Relaxed structures from a DFT study of an adlayer of CH on Ni/Si-terminated NiSi(111)

They can include metastable forms and reference structures, such as a clean host or a free molecule. Learned potentials proposed many of the starting structures, and made any amorphous part.

A slab (C8H8Ni42Si48), relaxed in rev-vdW-DF2 with the first 51 atoms held:
106
Lattice="12.2077 0 0 -3.6401 9.4845 0 0 0 25" pbc="T T F"
Si 10.925 0.632 6
Si 5.643 3.794 6
Si 0.36 6.955 6
Ni 10.224 2.833 6.214
Ni 4.942 5.995 6.214
Ni -0.341 9.156 6.214
Si 5.426 0.475 6.349
Si 0.144 3.637 6.349
Si 7.069 6.798 6.349
Si 1.746 1.488 6.425
Si 8.671 4.65 6.425
Si 3.389 7.811 6.425
Ni 3.874 2.291 6.56
Ni -1.409 5.453 6.56
Ni 5.516 8.614 6.56
Si 8.455 1.331 6.774
Si 3.172 4.492 6.774
Si -2.11 7.654 6.774
Ni 6.365 2.25 7.511
Ni 1.083 5.412 7.511
Ni 8.008 8.573 7.511
Ni -0.119 1.743 7.78
Ni 6.806 4.905 7.78
Ni 1.523 8.066 7.78
Si 9.998 2.662 8.517
Si 4.716 5.824 8.517
Si -0.567 8.985 8.517
Ni 2.372 1.702 8.731
Ni 9.297 4.863 8.731
Ni 4.015 8.025 8.731
Si 6.102 0.357 8.942
Si 4.499 2.505 8.866
Si 0.82 3.518 8.942
Si -0.783 5.667 8.866
Si 7.745 6.68 8.942
Si 6.142 8.828 8.866
Ni 8.229 1.16 9.077
Ni 2.947 4.321 9.077
Ni -2.336 7.483 9.077
Si 0.603 0.2 9.291
Si 7.528 3.361 9.291
Si 2.246 6.522 9.291
Ni 10.721 1.119 10.028
Ni 5.438 4.28 10.028
Ni 0.156 7.441 10.028
Ni 4.236 0.612 10.296
Ni -1.046 3.773 10.296
Ni 5.879 6.934 10.296
Si 2.147 1.531 11.033
Si 9.072 4.692 11.033
Si 3.789 7.854 11.033
Ni 6.673 0.573 11.327
Si 8.845 1.39 11.329
Si 5.245 2.402 11.383
Ni 1.408 3.706 11.382
Si 3.572 4.472 11.396
Si -0.028 5.537 11.406
Si 6.872 8.706 11.411
Si -1.721 7.668 11.464
Ni 7.335 3.214 11.62
Ni 2.069 6.34 11.609
Ni 0.412 0.038 11.7
Ni 8.304 6.861 11.654
Si -0.349 2.221 11.815
Si 1.304 8.535 11.795
Si 6.516 5.383 11.915
Ni 9.769 3.111 12.511
Ni 4.429 6.241 12.528
Ni 4.933 8.986 12.537
Ni 3.383 2.542 12.609
Ni -0.754 9.431 12.607
Ni -1.845 5.662 12.695
Ni 5.896 2.512 13.655
Ni 0.515 5.56 13.718
Ni 7.217 8.881 13.683
Si 6.774 0.248 13.822
Si 9.388 1.161 13.916
Si 1.56 3.272 13.859
Si 7.941 3.477 13.878
Si 2.59 6.492 13.927
Si 0.892 0.11 14.035
Ni -0.744 1.942 14.036
Si -0.897 7.427 13.961
Si 8.277 6.749 14.113
Ni 1.178 8.393 14.08
Si -1.142 4.085 14.204
Ni 6.093 5.31 14.219
Si 4.065 1.136 14.313
Si 4.092 4.044 14.255
Si 4.946 7.613 14.261
C 7.695 1.732 14.724
C 2.315 4.823 14.813
C 8.02 5.02 14.848
C 1.064 1.776 14.879
C -2.52 7.857 14.867
C 6.585 7.267 14.989
C 3.177 8.044 14.982
C 4.628 2.583 15.314
H 7.596 1.761 15.819
H 2.173 4.838 15.904
H 8.1 4.975 15.946
H 1.078 1.857 15.975
H -2.496 7.858 15.97
H 6.755 7.323 16.076
H 2.954 8.089 16.06
H 5.128 2.603 16.291

A slab (C8H8Ni42Si48), relaxed in rev-vdW-DF2 with the first 51 atoms held:
106
Lattice="12.2077 0 0 -3.6401 9.4845 0 0 0 25" pbc="T T F"
Si 10.925 0.632 6
Si 5.643 3.794 6
Si 0.36 6.955 6
Ni 10.224 2.833 6.214
Ni 4.942 5.995 6.214
Ni -0.341 9.156 6.214
Si 5.426 0.475 6.349
Si 0.144 3.637 6.349
Si 7.069 6.798 6.349
Si 1.746 1.488 6.425
Si 8.671 4.65 6.425
Si 3.389 7.811 6.425
Ni 3.874 2.291 6.56
Ni -1.409 5.453 6.56
Ni 5.516 8.614 6.56
Si 8.455 1.331 6.774
Si 3.172 4.492 6.774
Si -2.11 7.654 6.774
Ni 6.365 2.25 7.511
Ni 1.083 5.412 7.511
Ni 8.008 8.573 7.511
Ni -0.119 1.743 7.78
Ni 6.806 4.905 7.78
Ni 1.523 8.066 7.78
Si 9.998 2.662 8.517
Si 4.716 5.824 8.517
Si -0.567 8.985 8.517
Ni 2.372 1.702 8.731
Ni 9.297 4.863 8.731
Ni 4.015 8.025 8.731
Si 6.102 0.357 8.942
Si 4.499 2.505 8.866
Si 0.82 3.518 8.942
Si -0.783 5.667 8.866
Si 7.745 6.68 8.942
Si 6.142 8.828 8.866
Ni 8.229 1.16 9.077
Ni 2.947 4.321 9.077
Ni -2.336 7.483 9.077
Si 0.603 0.2 9.291
Si 7.528 3.361 9.291
Si 2.246 6.522 9.291
Ni 10.721 1.119 10.028
Ni 5.438 4.28 10.028
Ni 0.156 7.441 10.028
Ni 4.236 0.612 10.296
Ni -1.046 3.773 10.296
Ni 5.879 6.934 10.296
Si 2.147 1.531 11.033
Si 9.072 4.692 11.033
Si 3.789 7.854 11.033
Ni 6.694 0.551 11.31
Si 8.829 1.352 11.333
Si 5.289 2.384 11.401
Si 3.557 4.469 11.384
Si 6.889 8.703 11.406
Ni 1.404 3.7 11.458
Si -0.113 5.536 11.501
Ni 8.349 6.886 11.502
Si -1.696 7.598 11.49
Ni 7.36 3.209 11.613
Ni 0.422 0.018 11.665
Ni 2.022 6.348 11.659
Si -0.345 2.203 11.811
Si 1.302 8.536 11.78
Si 6.582 5.397 11.87
Ni 9.801 3.027 12.427
Ni -0.791 9.427 12.445
Ni 4.459 6.246 12.468
Ni 4.962 8.949 12.549
Ni 3.441 2.47 12.658
Ni -1.962 5.606 12.828
Ni 0.646 5.445 13.739
Ni 7.274 8.886 13.659
Ni 5.773 2.562 13.751
Si 1.562 3.276 13.822
Si 9.449 1.181 13.906
Si 7.866 3.501 13.905
Si 4.202 4.271 13.898
Ni 1.014 8.108 13.943
Si 1.023 0.057 13.99
Si 6.847 0.159 13.955
Si 4.35 0.79 13.981
Si 2.712 6.546 13.973
Si 8.517 6.755 13.96
Ni -0.691 2.005 14.063
Ni 6.19 5.181 14.095
Si 5.263 7.503 14.24
C 9.131 4.801 14.497
Si -1.279 4.108 14.603
C 2.509 4.773 14.735
C 1.148 1.746 14.811
C 7.773 1.709 14.751
C 6.914 7 14.891
Si -0.698 7.09 14.873
C -2.418 7.869 14.941
C 3.569 7.971 15.027
H 8.969 5.159 15.535
C -0.383 5.393 15.559
H 7.722 1.746 15.849
H 2.443 4.716 15.831
H 1.327 1.806 15.895
H 7.082 7.102 15.976
H -2.785 7.953 15.982
H 3.304 8.014 16.097
H 0.349 5.21 16.352

A slab (C10H10Ni42Si48), relaxed in rev-vdW-DF2 with the first 51 atoms held:
110
Lattice="12.2077 0 0 -3.6401 9.4845 0 0 0 25" pbc="T T F"
Si 10.925 0.632 6
Si 5.643 3.794 6
Si 0.36 6.955 6
Ni 10.224 2.833 6.214
Ni 4.942 5.995 6.214
Ni -0.341 9.156 6.214
Si 5.426 0.475 6.349
Si 0.144 3.637 6.349
Si 7.069 6.798 6.349
Si 1.746 1.488 6.425
Si 8.671 4.65 6.425
Si 3.389 7.811 6.425
Ni 3.874 2.291 6.56
Ni -1.409 5.453 6.56
Ni 5.516 8.614 6.56
Si 8.455 1.331 6.774
Si 3.172 4.492 6.774
Si -2.11 7.654 6.774
Ni 6.365 2.25 7.511
Ni 1.083 5.412 7.511
Ni 8.008 8.573 7.511
Ni -0.119 1.743 7.78
Ni 6.806 4.905 7.78
Ni 1.523 8.066 7.78
Si 9.998 2.662 8.517
Si 4.716 5.824 8.517
Si -0.567 8.985 8.517
Ni 2.372 1.702 8.731
Ni 9.297 4.863 8.731
Ni 4.015 8.025 8.731
Si 6.102 0.357 8.942
Si 4.499 2.505 8.866
Si 0.82 3.518 8.942
Si -0.783 5.667 8.866
Si 7.745 6.68 8.942
Si 6.142 8.828 8.866
Ni 8.229 1.16 9.077
Ni 2.947 4.321 9.077
Ni -2.336 7.483 9.077
Si 0.603 0.2 9.291
Si 7.528 3.361 9.291
Si 2.246 6.522 9.291
Ni 10.721 1.119 10.028
Ni 5.438 4.28 10.028
Ni 0.156 7.441 10.028
Ni 4.236 0.612 10.296
Ni -1.046 3.773 10.296
Ni 5.879 6.934 10.296
Si 2.147 1.531 11.033
Si 9.072 4.692 11.033
Si 3.789 7.854 11.033
Ni 6.693 0.555 11.344
Si 8.84 1.395 11.33
Si 5.302 2.384 11.391
Si 3.558 4.399 11.406
Si 6.902 8.703 11.376
Ni 1.397 3.675 11.498
Si -0.097 5.519 11.544
Ni 8.332 6.876 11.543
Si -1.704 7.568 11.515
Ni 0.418 0.002 11.642
Ni 7.367 3.211 11.667
Ni 2.03 6.317 11.651
Si 1.35 8.565 11.713
Si -0.345 2.178 11.805
Si 6.58 5.378 11.913
Ni 9.853 3.06 12.425
Ni 4.458 6.192 12.442
Ni -0.814 9.397 12.389
Ni 4.994 8.953 12.503
Ni 3.497 2.381 12.71
Ni -1.968 5.598 12.826
Ni 0.506 7.455 13.395
Ni 7.3 8.93 13.625
Ni 5.784 1.922 13.722
Ni 0.6 5.097 13.785
Si 6.969 0.057 13.946
Si 9.477 1.21 13.853
Si 1.673 3.115 13.903
Si 4.221 4.22 13.921
Si 7.555 3.487 14.003
Si 2.584 6.517 13.952
Si 8.421 6.728 14.006
Si -2.562 9.473 13.976
Si 4.213 0.297 14.108
Ni -0.676 2.048 14.064
Ni 6.103 5.508 14.193
Si 5.207 7.576 14.22
C 8.909 4.774 14.539
Si -1.472 4.076 14.61
C 7.83 1.666 14.733
C 5.781 3.664 14.839
C 2.539 4.732 14.771
C 1.103 1.638 14.876
C 6.865 7.242 14.943
C -2.542 7.822 14.993
C 3.511 7.908 14.984
Si -0.851 7.123 15.216
C 0.442 8.399 15.322
C -0.474 5.342 15.543
H 8.788 5.08 15.603
H 7.769 1.669 15.833
H 5.71 3.404 15.908
H 2.502 4.712 15.872
H 1.232 1.655 15.968
H 7.047 7.414 16.015
H -3.006 8.039 15.974
H 1.288 8.218 15.995
H 3.281 7.939 16.061
H 0.214 5.052 16.348

A slab (C10H10Ni42Si48), relaxed in rev-vdW-DF2 with the first 51 atoms held:
110
Lattice="12.2077 0 0 -3.6401 9.4845 0 0 0 25" pbc="T T F"
Si 10.925 0.632 6
Si 5.643 3.794 6
Si 0.36 6.955 6
Ni 10.224 2.833 6.214
Ni 4.942 5.995 6.214
Ni -0.341 9.156 6.214
Si 5.426 0.475 6.349
Si 0.144 3.637 6.349
Si 7.069 6.798 6.349
Si 1.746 1.488 6.425
Si 8.671 4.65 6.425
Si 3.389 7.811 6.425
Ni 3.874 2.291 6.56
Ni -1.409 5.453 6.56
Ni 5.516 8.614 6.56
Si 8.455 1.331 6.774
Si 3.172 4.492 6.774
Si -2.11 7.654 6.774
Ni 6.365 2.25 7.511
Ni 1.083 5.412 7.511
Ni 8.008 8.573 7.511
Ni -0.119 1.743 7.78
Ni 6.806 4.905 7.78
Ni 1.523 8.066 7.78
Si 9.998 2.662 8.517
Si 4.716 5.824 8.517
Si -0.567 8.985 8.517
Ni 2.372 1.702 8.731
Ni 9.297 4.863 8.731
Ni 4.015 8.025 8.731
Si 6.102 0.357 8.942
Si 4.499 2.505 8.866
Si 0.82 3.518 8.942
Si -0.783 5.667 8.866
Si 7.745 6.68 8.942
Si 6.142 8.828 8.866
Ni 8.229 1.16 9.077
Ni 2.947 4.321 9.077
Ni -2.336 7.483 9.077
Si 0.603 0.2 9.291
Si 7.528 3.361 9.291
Si 2.246 6.522 9.291
Ni 10.721 1.119 10.028
Ni 5.438 4.28 10.028
Ni 0.156 7.441 10.028
Ni 4.236 0.612 10.296
Ni -1.046 3.773 10.296
Ni 5.879 6.934 10.296
Si 2.147 1.531 11.033
Si 9.072 4.692 11.033
Si 3.789 7.854 11.033
Ni 6.698 0.564 11.284
Si 8.845 1.253 11.441
Si 5.266 2.355 11.405
Ni 1.39 3.705 11.43
Si 0.046 5.553 11.375
Si -1.699 7.591 11.39
Si 3.574 4.542 11.453
Si 6.825 8.698 11.491
Ni 0.413 0.004 11.618
Ni 7.369 3.179 11.573
Ni 8.349 6.872 11.556
Ni 2.097 6.414 11.666
Si -0.358 2.172 11.793
Si 6.583 5.385 11.809
Si 1.328 8.595 11.876
Ni -0.791 9.367 12.422
Ni 3.332 2.571 12.539
Ni 9.744 3.038 12.526
Ni 4.516 6.254 12.512
Ni -1.759 5.595 12.691
Ni 4.918 8.808 12.787
Ni 5.398 3.869 13.184
Si 6.615 0.554 13.657
Ni 0.641 5.397 13.701
Ni 7.654 8.528 13.666
Si 1.134 0.273 13.922
Si 7.595 3.52 13.868
Si 8.734 6.533 13.893
Si -0.92 7.559 13.883
Ni 11.417 1.653 13.969
Si 1.868 3.409 13.996
Si -0.885 3.835 13.989
Ni 6.47 5.97 14.008
Si 2.342 6.929 13.968
Si 9.262 1.166 14.053
Ni 0.95 9.228 14.181
Si 4.364 1.938 14.372
C 3.595 8.335 14.391
C 7.644 1.831 14.675
C 1.021 1.919 14.835
C 8.114 5.052 14.787
C 0.654 7.322 14.815
Si 5.59 7.936 14.828
C -2.572 8.009 14.79
C 2.452 5.101 14.881
Si 4.367 5.08 14.918
C 10.237 0.004 15.16
C 5.022 3.384 15.246
H 3.534 8.591 15.471
H 7.456 1.736 15.754
C 5.394 6.377 15.754
H 0.964 1.91 15.934
H 8.267 4.987 15.876
H 2.099 5.16 15.927
H 0.574 7.072 15.886
H -2.615 7.99 15.89
H 5.838 3.312 15.977
H 10.667 0.216 16.148
H 5.934 6.149 16.681

A slab (C10H10Ni42Si48), relaxed in rev-vdW-DF2 with the first 51 atoms held:
110
Lattice="12.2077 0 0 -3.6401 9.4845 0 0 0 25" pbc="T T F"
Si 10.925 0.632 6
Si 5.643 3.794 6
Si 0.36 6.955 6
Ni 10.224 2.833 6.214
Ni 4.942 5.995 6.214
Ni -0.341 9.156 6.214
Si 5.426 0.475 6.349
Si 0.144 3.637 6.349
Si 7.069 6.798 6.349
Si 1.746 1.488 6.425
Si 8.671 4.65 6.425
Si 3.389 7.811 6.425
Ni 3.874 2.291 6.56
Ni -1.409 5.453 6.56
Ni 5.516 8.614 6.56
Si 8.455 1.331 6.774
Si 3.172 4.492 6.774
Si -2.11 7.654 6.774
Ni 6.365 2.25 7.511
Ni 1.083 5.412 7.511
Ni 8.008 8.573 7.511
Ni -0.119 1.743 7.78
Ni 6.806 4.905 7.78
Ni 1.523 8.066 7.78
Si 9.998 2.662 8.517
Si 4.716 5.824 8.517
Si -0.567 8.985 8.517
Ni 2.372 1.702 8.731
Ni 9.297 4.863 8.731
Ni 4.015 8.025 8.731
Si 6.102 0.357 8.942
Si 4.499 2.505 8.866
Si 0.82 3.518 8.942
Si -0.783 5.667 8.866
Si 7.745 6.68 8.942
Si 6.142 8.828 8.866
Ni 8.229 1.16 9.077
Ni 2.947 4.321 9.077
Ni -2.336 7.483 9.077
Si 0.603 0.2 9.291
Si 7.528 3.361 9.291
Si 2.246 6.522 9.291
Ni 10.721 1.119 10.028
Ni 5.438 4.28 10.028
Ni 0.156 7.441 10.028
Ni 4.236 0.612 10.296
Ni -1.046 3.773 10.296
Ni 5.879 6.934 10.296
Si 2.147 1.531 11.033
Si 9.072 4.692 11.033
Si 3.789 7.854 11.033
Ni 6.688 0.57 11.282
Si 8.843 1.239 11.443
Si 5.261 2.359 11.403
Ni 1.392 3.711 11.412
Si 0.04 5.55 11.361
Si -1.689 7.615 11.399
Si 3.579 4.553 11.456
Ni 0.419 0.008 11.616
Ni 7.368 3.181 11.574
Ni 2.092 6.396 11.646
Ni 8.357 6.875 11.56
Si 6.789 8.688 11.582
Si -0.353 2.173 11.79
Si 6.589 5.391 11.802
Si 1.322 8.578 11.855
Ni 3.325 2.584 12.532
Ni 9.735 3.031 12.514
Ni 4.521 6.269 12.531
Ni -0.765 9.398 12.462
Ni -1.753 5.597 12.683
Ni 4.772 8.827 12.844
Ni 5.413 3.87 13.178
Si 6.596 0.683 13.631
Ni 0.624 5.371 13.68
Ni 7.806 8.511 13.67
Si 1.174 0.306 13.948
Si 7.63 3.543 13.874
Si 8.785 6.514 13.915
Si 2.278 6.908 13.936
Si -0.941 7.582 13.889
Ni 11.406 1.626 13.96
Si 1.876 3.417 13.997
Si -0.889 3.808 13.971
Ni 6.504 5.947 14.001
Si 9.244 1.147 14.057
Ni 1.051 9.185 14.185
Si 4.361 1.944 14.36
C 3.321 8.427 14.364
C 7.659 1.868 14.703
Si 5.74 7.98 14.686
C 1.01 1.949 14.844
C 8.131 5.061 14.819
C 0.599 7.274 14.803
C -2.567 8.034 14.809
C 2.441 5.108 14.863
Si 4.361 5.133 14.869
C 10.349 0.05 15.116
C 5.008 3.423 15.221
H 3.528 8.502 15.447
C 5.359 6.48 15.677
H 7.441 1.77 15.776
H 0.934 1.952 15.943
H 8.253 4.99 15.911
H 2.098 5.17 15.912
H 0.531 7.041 15.878
H -2.599 8.007 15.909
H 5.82 3.357 15.957
H 10.705 0.235 16.14
H 5.827 6.314 16.657

A slab (C10H10Ni42Si48), relaxed in rev-vdW-DF2 with the first 51 atoms held:
110
Lattice="12.2077 0 0 -3.6401 9.4845 0 0 0 25" pbc="T T F"
Si 10.925 0.632 6
Si 5.643 3.794 6
Si 0.36 6.955 6
Ni 10.224 2.833 6.214
Ni 4.942 5.995 6.214
Ni -0.341 9.156 6.214
Si 5.426 0.475 6.349
Si 0.144 3.637 6.349
Si 7.069 6.798 6.349
Si 1.746 1.488 6.425
Si 8.671 4.65 6.425
Si 3.389 7.811 6.425
Ni 3.874 2.291 6.56
Ni -1.409 5.453 6.56
Ni 5.516 8.614 6.56
Si 8.455 1.331 6.774
Si 3.172 4.492 6.774
Si -2.11 7.654 6.774
Ni 6.365 2.25 7.511
Ni 1.083 5.412 7.511
Ni 8.008 8.573 7.511
Ni -0.119 1.743 7.78
Ni 6.806 4.905 7.78
Ni 1.523 8.066 7.78
Si 9.998 2.662 8.517
Si 4.716 5.824 8.517
Si -0.567 8.985 8.517
Ni 2.372 1.702 8.731
Ni 9.297 4.863 8.731
Ni 4.015 8.025 8.731
Si 6.102 0.357 8.942
Si 4.499 2.505 8.866
Si 0.82 3.518 8.942
Si -0.783 5.667 8.866
Si 7.745 6.68 8.942
Si 6.142 8.828 8.866
Ni 8.229 1.16 9.077
Ni 2.947 4.321 9.077
Ni -2.336 7.483 9.077
Si 0.603 0.2 9.291
Si 7.528 3.361 9.291
Si 2.246 6.522 9.291
Ni 10.721 1.119 10.028
Ni 5.438 4.28 10.028
Ni 0.156 7.441 10.028
Ni 4.236 0.612 10.296
Ni -1.046 3.773 10.296
Ni 5.879 6.934 10.296
Si 2.147 1.531 11.033
Si 9.072 4.692 11.033
Si 3.789 7.854 11.033
Ni 6.68 0.591 11.318
Ni 1.396 3.745 11.274
Ni 8.291 6.915 11.343
Si 3.574 4.454 11.401
Si -1.755 7.673 11.391
Si 8.866 1.311 11.462
Si 5.168 2.394 11.537
Si -0.093 5.563 11.467
Si 6.789 8.746 11.488
Ni 7.311 3.161 11.601
Ni 2.055 6.314 11.574
Ni 0.384 0.058 11.667
Si 6.591 5.376 11.783
Si 1.351 8.536 11.77
Si -0.327 2.262 11.899
Ni -0.735 9.367 12.396
Ni 9.749 3.094 12.531
Ni 4.449 6.223 12.497
Ni -1.985 5.761 12.644
Ni 3.252 2.541 12.741
Ni 4.871 8.832 12.759
Si 1.377 3.932 13.605
Si 6.58 0.559 13.684
Ni 0.516 6.093 13.715
Si 8.201 6.543 13.688
Ni 7.407 8.644 13.665
Ni 5.728 2.729 13.825
Si 2.61 6.854 13.94
Si 0.589 0.534 13.981
Si 7.862 3.577 13.984
Ni 6.37 5.16 13.981
Ni 1.129 8.491 13.979
Ni -0.377 2.58 14.126
Si 3.44 1 14.34
Si -1.065 7.859 14.338
Si 9.618 1.64 14.438
Si 5.169 7.35 14.407
C 8.236 0.356 14.512
C 2.964 3.505 14.496
Si 10.432 4.493 14.534
Si 4.266 4.835 14.507
C -2.348 6.422 14.648
C 11.191 0.767 14.935
C 5.183 0.947 14.889
C 0.053 4.45 14.866
C 6.882 7.068 14.913
C 2.008 0.057 15.16
C 9.155 3.307 15.356
C 3.779 6.489 15.381
H 2.766 3.098 15.506
H 4.503 9.431 15.54
H 9.541 6.451 15.707
H 5.507 0.913 15.938
H 0.473 4.481 15.883
H 11.316 0.59 16.018
H 7.185 7.06 15.97
H 1.732 0.117 16.228
H 8.847 3.37 16.415
H 3.472 6.643 16.425

A slab (C12H12Ni42Si48), relaxed in rev-vdW-DF2 with the first 51 atoms held:
114
Lattice="12.2077 0 0 -3.6401 9.4845 0 0 0 25" pbc="T T F"
Si 10.925 0.632 6
Si 5.643 3.794 6
Si 0.36 6.955 6
Ni 10.224 2.833 6.214
Ni 4.942 5.995 6.214
Ni -0.341 9.156 6.214
Si 5.426 0.475 6.349
Si 0.144 3.637 6.349
Si 7.069 6.798 6.349
Si 1.746 1.488 6.425
Si 8.671 4.65 6.425
Si 3.389 7.811 6.425
Ni 3.874 2.291 6.56
Ni -1.409 5.453 6.56
Ni 5.516 8.614 6.56
Si 8.455 1.331 6.774
Si 3.172 4.492 6.774
Si -2.11 7.654 6.774
Ni 6.365 2.25 7.511
Ni 1.083 5.412 7.511
Ni 8.008 8.573 7.511
Ni -0.119 1.743 7.78
Ni 6.806 4.905 7.78
Ni 1.523 8.066 7.78
Si 9.998 2.662 8.517
Si 4.716 5.824 8.517
Si -0.567 8.985 8.517
Ni 2.372 1.702 8.731
Ni 9.297 4.863 8.731
Ni 4.015 8.025 8.731
Si 6.102 0.357 8.942
Si 4.499 2.505 8.866
Si 0.82 3.518 8.942
Si -0.783 5.667 8.866
Si 7.745 6.68 8.942
Si 6.142 8.828 8.866
Ni 8.229 1.16 9.077
Ni 2.947 4.321 9.077
Ni -2.336 7.483 9.077
Si 0.603 0.2 9.291
Si 7.528 3.361 9.291
Si 2.246 6.522 9.291
Ni 10.721 1.119 10.028
Ni 5.438 4.28 10.028
Ni 0.156 7.441 10.028
Ni 4.236 0.612 10.296
Ni -1.046 3.773 10.296
Ni 5.879 6.934 10.296
Si 2.147 1.531 11.033
Si 9.072 4.692 11.033
Si 3.789 7.854 11.033
Si 5.208 2.406 11.344
Si -0.074 5.567 11.346
Si 6.852 8.729 11.345
Ni 6.696 0.56 11.419
Ni 1.413 3.721 11.419
Ni 8.338 6.883 11.416
Si 8.888 1.32 11.492
Si 3.605 4.483 11.492
Si -1.676 7.643 11.492
Ni 0.419 -0.001 11.569
Ni 7.343 3.162 11.569
Ni 2.06 6.323 11.569
Si -0.39 2.206 11.828
Si 6.536 5.368 11.829
Si 1.252 8.53 11.828
Ni 9.691 3.097 12.645
Ni -1.924 5.649 12.65
Ni 4.408 6.258 12.646
Ni -0.874 9.422 12.645
Ni 3.359 2.491 12.652
Ni 5.002 8.81 12.652
Ni 5.714 2.261 13.536
Ni 0.426 5.43 13.545
Ni 7.358 8.582 13.537
Si 6.777 0.245 13.793
Si 0.708 0.33 13.84
Si 1.49 3.41 13.793
Si 7.633 3.493 13.84
Si 8.425 6.566 13.793
Si 2.35 6.655 13.84
Ni -0.592 2.345 14.031
Ni 6.336 5.515 14.032
Ni 1.049 8.67 14.031
Si 3.118 1.333 14.702
Si 9.383 1.484 14.655
Si 10.048 4.497 14.705
Si 4.099 4.649 14.651
Si 4.763 7.655 14.704
Si -1.18 7.805 14.662
C 7.446 1.794 14.76
C 2.161 4.958 14.761
C -3.115 8.115 14.761
C 1.215 1.849 14.949
C 2.859 8.171 14.949
C 4.351 2.787 14.961
C 8.142 5.006 14.95
C -0.926 5.947 14.984
C 5.996 9.109 14.966
C 10.349 2.829 15.528
C 5.065 5.989 15.53
C -0.216 9.154 15.531
H 7.173 1.827 15.83
H 5.015 2.606 15.83
H 1.89 4.99 15.832
H 8.818 8.147 15.831
H 6.663 8.927 15.832
H -0.261 5.766 15.853
H 0.952 1.911 16.017
H 7.878 5.066 16.018
H 2.594 8.233 16.017
H 10.772 2.751 16.541
H 5.482 5.909 16.545
H 0.21 9.076 16.543

A slab (C12H12Ni42Si48), relaxed in rev-vdW-DF2 with the first 51 atoms held:
114
Lattice="12.2077 0 0 -3.6401 9.4845 0 0 0 25" pbc="T T F"
Si 10.925 0.632 6
Si 5.643 3.794 6
Si 0.36 6.955 6
Ni 10.224 2.833 6.214
Ni 4.942 5.995 6.214
Ni -0.341 9.156 6.214
Si 5.426 0.475 6.349
Si 0.144 3.637 6.349
Si 7.069 6.798 6.349
Si 1.746 1.488 6.425
Si 8.671 4.65 6.425
Si 3.389 7.811 6.425
Ni 3.874 2.291 6.56
Ni -1.409 5.453 6.56
Ni 5.516 8.614 6.56
Si 8.455 1.331 6.774
Si 3.172 4.492 6.774
Si -2.11 7.654 6.774
Ni 6.365 2.25 7.511
Ni 1.083 5.412 7.511
Ni 8.008 8.573 7.511
Ni -0.119 1.743 7.78
Ni 6.806 4.905 7.78
Ni 1.523 8.066 7.78
Si 9.998 2.662 8.517
Si 4.716 5.824 8.517
Si -0.567 8.985 8.517
Ni 2.372 1.702 8.731
Ni 9.297 4.863 8.731
Ni 4.015 8.025 8.731
Si 6.102 0.357 8.942
Si 4.499 2.505 8.866
Si 0.82 3.518 8.942
Si -0.783 5.667 8.866
Si 7.745 6.68 8.942
Si 6.142 8.828 8.866
Ni 8.229 1.16 9.077
Ni 2.947 4.321 9.077
Ni -2.336 7.483 9.077
Si 0.603 0.2 9.291
Si 7.528 3.361 9.291
Si 2.246 6.522 9.291
Ni 10.721 1.119 10.028
Ni 5.438 4.28 10.028
Ni 0.156 7.441 10.028
Ni 4.236 0.612 10.296
Ni -1.046 3.773 10.296
Ni 5.879 6.934 10.296
Si 2.147 1.531 11.033
Si 9.072 4.692 11.033
Si 3.789 7.854 11.033
Ni 8.323 6.896 11.342
Ni 6.752 0.544 11.35
Si 5.284 2.333 11.448
Si -0.032 5.552 11.382
Si -1.716 7.666 11.376
Si 6.814 8.732 11.423
Si 8.889 1.359 11.516
Si 3.571 4.39 11.536
Ni 0.378 0.029 11.606
Ni 7.352 3.21 11.588
Ni 1.35 3.7 11.648
Ni 2.081 6.312 11.596
Si 6.59 5.412 11.835
Si 1.328 8.524 11.771
Si -0.475 2.169 11.863
Ni 4.486 6.207 12.444
Ni 9.716 3.182 12.566
Ni -1.879 5.727 12.618
Ni -0.87 9.416 12.56
Ni 3.375 2.377 12.694
Ni 5.011 8.787 12.727
Ni 5.421 3.861 13.253
Si 6.922 0.657 13.718
Ni 0.574 5.635 13.658
Ni 7.439 8.647 13.656
Si 0.86 0.489 13.825
Si 8.543 6.658 13.766
Si 2.667 6.8 13.835
Ni -0.519 3.056 13.94
Si 7.675 3.581 13.891
Ni 0.802 8.284 13.939
Si 1.83 3.575 13.966
Ni 6.414 6.032 14.024
Si -1.281 7.457 14.064
C 3.555 0.553 14.259
Si 4.941 1.771 14.324
C 3.569 8.396 14.555
C 7.948 1.92 14.73
C -2.951 8.258 14.701
Si 9.795 1.691 14.836
C 0.993 2.12 14.785
Si 10.233 4.72 14.829
C 2.55 5.135 14.929
C 8.32 5.092 14.923
Si 5.421 7.988 15.002
H 2.905 0.639 15.146
Si 4.437 4.971 15.071
C -0.718 6.076 15.182
C 5.183 3.301 15.317
C 6.53 9.43 15.333
H 3.24 8.63 15.592
C 10.622 3.103 15.658
H 7.573 1.87 15.774
C 5.408 6.356 15.81
H -3.077 8.22 15.795
H 0.982 2.029 15.882
H 2.108 5.256 15.933
H 6.078 3.356 15.956
H 7.948 5.173 15.958
H -0.186 6.171 16.141
H 7.274 9.341 16.14
H -0.968 3.051 16.564
H 6.041 6.148 16.683
